Cubic NaLiZn3Te4 from first principles

NaLiZn3Te4 was modelled from Na2Mg3Te4 (P-43m; itself a randomly generated crystal) by replacing Mg by Zn, then making a 2 + 2 superlattice of Na and Li (111) planes (on the ordered crystal's own axes).

Method
Structure relaxed by LDA in the program Quantum ESPRESSO. Also run on that structure: the hybrid HSE06@PBE (GPAW). Relaxed separately: the machine-learned potential PET-OMAD-S.

Computing times, on virtual CPUs of a shared server
Method | k-points | One run
LDA (Quantum ESPRESSO) | 3×3×3 | 3.3 min on 4 CPUs
HSE06@PBE (GPAW) | 2×2×2 | not given
PET-OMAD-S | n/a | under 1 s on 1 CPU
One run is the wall time to compute the 18-atom cell from scratch, at fixed geometry with those k-points, plus any analysis of its bands, orbitals and charges, which differs between methods.

Spin-orbit coupling is left out of the properties listed below, though the crystal holds Te.

Structure
{"space_group": "F-43m (No. 216)", "abc_angstrom": [12.402, 12.402, 12.402], "angles": [90, 90, 90], "sites": [["Li", "4a", 0, 0, 0], ["Na", "4b", 0, 0, 0.5], ["Li", "4d", 0.25, 0.25, 0.75], ["Na", "4c", 0.25, 0.25, 0.25], ["Zn", "24f", 0, 0, 0.2497], ["Te", "16e", 0.1288, 0.1288, 0.6288], ["Te", "16e", 0.1206, 0.1206, 0.1206]]}

Properties
Property | Method and value
Band gap (eV) | LDA gives 1.17, HSE06@PBE gives 2.15
Formation energy (eV/atom) | LDA gives −0.493, PET-OMAD-S gives −0.502
Volume per atom (Å³) | LDA gives 26.50, PET-OMAD-S gives 27.67
Bulk modulus (GPa) | PET-OMAD-S gives 33
Harmonic-mean electron mass (m_e) | LDA gives 0.105
Harmonic-mean hole mass (m_e) | LDA gives 0.25

In LDA the gap is direct in this ordered cell; the valence edge is mainly Te p; the conduction edge is mainly Zn s and Te s.

Stability
At 0 K, PET-OMAD-S finds no imaginary vibration at the zone centre.